Relaxed structures from a DFT study of monolayer GaSe-type GaTe on a polar monolayer of α-In2Se3; 1×1 on 1×1 cells, the polar layer strained to fit

They can include metastable forms, forms that only their symmetry keeps from distorting, and reference structures, such as a clean host or a free molecule. Many lattices were held, and may come from another functional.

A free-standing sheet (2 Ga and 2 Te atoms), relaxed in r2SCAN+rVV10 with the lattice free:
4
Lattice="3.5194 -2.0319 0 3.5194 2.0319 0 0 0 19" pbc="T T F"
Te 0 0 7.022
Ga 2.346 0 8.286
Ga 2.346 0 10.714
Te 0 0 11.978

A free-standing sheet (2 In and 3 Se atoms), relaxed in r2SCAN+rVV10:
5
Lattice="3.5194 -2.0319 0 3.5194 2.0319 0 0 0 21" pbc="T T F"
Se 0 0 7.146
In 2.346 0 8.37
Se 2.346 0 10.88
In 4.693 0 12.557
Se 0 0 13.854

A free-standing sheet (2 Ga and 2 Te atoms), relaxed in rev-vdW-DF2 with the lattice free:
4
Lattice="3.5455 -2.047 0 3.5455 2.047 0 0 0 19" pbc="T T F"
Te 0 0 6.993
Ga 2.364 0 8.275
Ga 2.364 0 10.725
Te 0 0 12.007

A free-standing sheet (2 In and 3 Se atoms), relaxed in rev-vdW-DF2:
5
Lattice="3.5455 -2.047 0 3.5455 2.047 0 0 0 21" pbc="T T F"
Se 0 0 7.111
In 2.364 0 8.357
Se 2.364 0 10.897
In 4.727 0 12.569
Se 0 0 13.89

A free-standing sheet (2 Ga, 2 In, 3 Se and 2 Te atoms), loosely relaxed in rev-vdW-DF2:
9
Lattice="3.5455 -2.047 0 3.5455 2.047 0 0 0 29" pbc="T T F"
Se 4.727 0 6.64
In 0 0 7.883
Se 0 0 10.428
In 2.364 0 12.093
Se 4.727 0 13.425
Te 4.727 0 17.351
Ga 0 0 18.632
Ga 0 0 21.083
Te 4.727 0 22.364

A free-standing sheet (2 Ga, 2 In, 3 Se and 2 Te atoms), loosely relaxed in rev-vdW-DF2:
9
Lattice="3.5455 -2.047 0 3.5455 2.047 0 0 0 29" pbc="T T F"
Se 4.727 0 7.031
In 0 0 8.273
Se 0 0 10.821
In 2.364 0 12.478
Se 4.727 0 13.815
Te 2.364 0 16.965
Ga 4.727 0 18.244
Ga 4.727 0 20.695
Te 2.364 0 21.977

A free-standing sheet (2 Ga, 2 In, 3 Se and 2 Te atoms), loosely relaxed in rev-vdW-DF2:
9
Lattice="3.5455 -2.047 0 3.5455 2.047 0 0 0 29" pbc="T T F"
Se 4.727 0 7.058
In 0 0 8.3
Se 0 0 10.848
In 2.364 0 12.506
Se 4.727 0 13.841
Te 2.364 0 16.935
Ga 0 0 18.21
Ga 0 0 20.661
Te 2.364 0 21.943

A free-standing sheet (2 Ga, 2 In, 3 Se and 2 Te atoms), loosely relaxed in rev-vdW-DF2:
9
Lattice="3.5455 -2.047 0 3.5455 2.047 0 0 0 29" pbc="T T F"
Se 4.727 0 7.052
In 0 0 8.294
Se 0 0 10.841
In 2.364 0 12.502
Se 4.727 0 13.835
Te 0 0 16.936
Ga 4.727 0 18.218
Ga 4.727 0 20.67
Te 0 0 21.952

A free-standing sheet (2 Ga, 2 In, 3 Se and 2 Te atoms), loosely relaxed in rev-vdW-DF2:
9
Lattice="3.5455 -2.047 0 3.5455 2.047 0 0 0 29" pbc="T T F"
Se 4.727 0 6.647
In 0 0 7.891
Se 0 0 10.434
In 2.364 0 12.102
Se 4.727 0 13.432
Te 4.727 0 17.342
Ga 2.364 0 18.623
Ga 2.364 0 21.073
Te 4.727 0 22.355

A free-standing sheet (2 Ga, 2 In, 3 Se and 2 Te atoms), relaxed in r2SCAN+rVV10:
9
Lattice="3.5194 -2.0319 0 3.5194 2.0319 0 0 0 29" pbc="T T F"
Se 4.693 0 7.073
In 0 0 8.295
Se 0 0 10.81
In 2.346 0 12.479
Se 4.693 0 13.784
Te 0 0 16.987
Ga 2.346 0 18.246
Ga 2.346 0 20.674
Te 0 0 21.937

A free-standing sheet (2 Ga, 2 In, 3 Se and 2 Te atoms), loosely relaxed in rev-vdW-DF2:
9
Lattice="3.5455 -2.047 0 3.5455 2.047 0 0 0 29" pbc="T T F"
Se 2.364 0 7.012
In 0 0 8.332
Se 4.727 0 10.004
In 4.727 0 12.545
Se 2.364 0 13.799
Te 4.727 0 16.986
Ga 0 0 18.265
Ga 0 0 20.715
Te 4.727 0 21.996

A free-standing sheet (2 Ga, 2 In, 3 Se and 2 Te atoms), loosely relaxed in rev-vdW-DF2:
9
Lattice="3.5455 -2.047 0 3.5455 2.047 0 0 0 29" pbc="T T F"
Se 2.364 0 6.608
In 0 0 7.928
Se 4.727 0 9.6
In 4.727 0 12.141
Se 2.364 0 13.394
Te 2.364 0 17.387
Ga 4.727 0 18.671
Ga 4.727 0 21.121
Te 2.364 0 22.403

A free-standing sheet (2 Ga, 2 In, 3 Se and 2 Te atoms), loosely relaxed in rev-vdW-DF2:
9
Lattice="3.5455 -2.047 0 3.5455 2.047 0 0 0 29" pbc="T T F"
Se 2.364 0 7.012
In 0 0 8.333
Se 4.727 0 10.004
In 4.727 0 12.546
Se 2.364 0 13.799
Te 0 0 16.98
Ga 2.364 0 18.266
Ga 2.364 0 20.716
Te 0 0 21.998

A free-standing sheet (2 Ga, 2 In, 3 Se and 2 Te atoms), loosely relaxed in rev-vdW-DF2:
9
Lattice="3.5455 -2.047 0 3.5455 2.047 0 0 0 29" pbc="T T F"
Se 2.364 0 6.608
In 0 0 7.928
Se 4.727 0 9.6
In 4.727 0 12.142
Se 2.364 0 13.394
Te 2.364 0 17.387
Ga 0 0 18.671
Ga 0 0 21.121
Te 2.364 0 22.403

A free-standing sheet (2 Ga, 2 In, 3 Se and 2 Te atoms), loosely relaxed in rev-vdW-DF2:
9
Lattice="3.5455 -2.047 0 3.5455 2.047 0 0 0 29" pbc="T T F"
Se 2.364 0 6.989
In 0 0 8.309
Se 4.727 0 9.981
In 4.727 0 12.523
Se 2.364 0 13.775
Te 4.727 0 17.011
Ga 2.364 0 18.295
Ga 2.364 0 20.744
Te 4.727 0 22.027

A free-standing sheet (2 Ga, 2 In, 3 Se and 2 Te atoms), relaxed in r2SCAN+rVV10:
9
Lattice="3.5194 -2.0319 0 3.5194 2.0319 0 0 0 29" pbc="T T F"
Se 2.346 0 7.038
In 0 0 8.336
Se 4.693 0 10.012
In 4.693 0 12.523
Se 2.346 0 13.748
Te 0 0 17.028
Ga 4.693 0 18.289
Ga 4.693 0 20.717
Te 0 0 21.98

A free-standing sheet (2 Ga, 2 In, 3 Se and 2 Te atoms), relaxed in rev-vdW-DF2:
9
Lattice="3.5455 -2.047 0 3.5455 2.047 0 0 0 29" pbc="T T F"
Se 4.727 0 7.096
In 0 0 8.337
Se 0 0 10.886
In 2.364 0 12.546
Se 4.727 0 13.88
Te 0 0 16.886
Ga 2.364 0 18.162
Ga 2.364 0 20.613
Te 0 0 21.895

A free-standing sheet (2 Ga, 2 In, 3 Se and 2 Te atoms), relaxed in rev-vdW-DF2:
9
Lattice="3.5455 -2.047 0 3.5455 2.047 0 0 0 29" pbc="T T F"
Se 2.364 0 7.042
In 0 0 8.363
Se 4.727 0 10.034
In 4.727 0 12.576
Se 2.364 0 13.827
Te 0 0 16.947
Ga 4.727 0 18.228
Ga 4.727 0 20.678
Te 0 0 21.96

A free-standing sheet (2 Ga and 2 Te atoms), relaxed in optB86b-vdW with the lattice free:
4
Lattice="3.5362 -2.0416 0 3.5362 2.0416 0 0 0 19" pbc="T T F"
Te 0 0 6.993
Ga 2.357 0 8.278
Ga 2.357 0 10.722
Te 0 0 12.007

A free-standing sheet (2 In and 3 Se atoms), relaxed in optB86b-vdW:
5
Lattice="3.5362 -2.0416 0 3.5362 2.0416 0 0 0 21" pbc="T T F"
Se 0 0 7.108
In 2.357 0 8.359
Se 2.357 0 10.896
In 4.715 0 12.569
Se 0 0 13.892

A free-standing sheet (2 Ga, 2 In, 3 Se and 2 Te atoms), relaxed in optB86b-vdW:
9
Lattice="3.5362 -2.0416 0 3.5362 2.0416 0 0 0 29" pbc="T T F"
Se 4.715 0 7.09
In 0 0 8.337
Se 0 0 10.882
In 2.357 0 12.543
Se 4.715 0 13.879
Te 0 0 16.892
Ga 2.357 0 18.17
Ga 2.357 0 20.616
Te 0 0 21.9

A free-standing sheet (2 Ga, 2 In, 3 Se and 2 Te atoms), relaxed in optB86b-vdW:
9
Lattice="3.5362 -2.0416 0 3.5362 2.0416 0 0 0 29" pbc="T T F"
Se 2.357 0 7.04
In 0 0 8.364
Se 4.715 0 10.036
In 4.715 0 12.575
Se 2.357 0 13.831
Te 0 0 16.949
Ga 4.715 0 18.231
Ga 4.715 0 20.676
Te 0 0 21.96
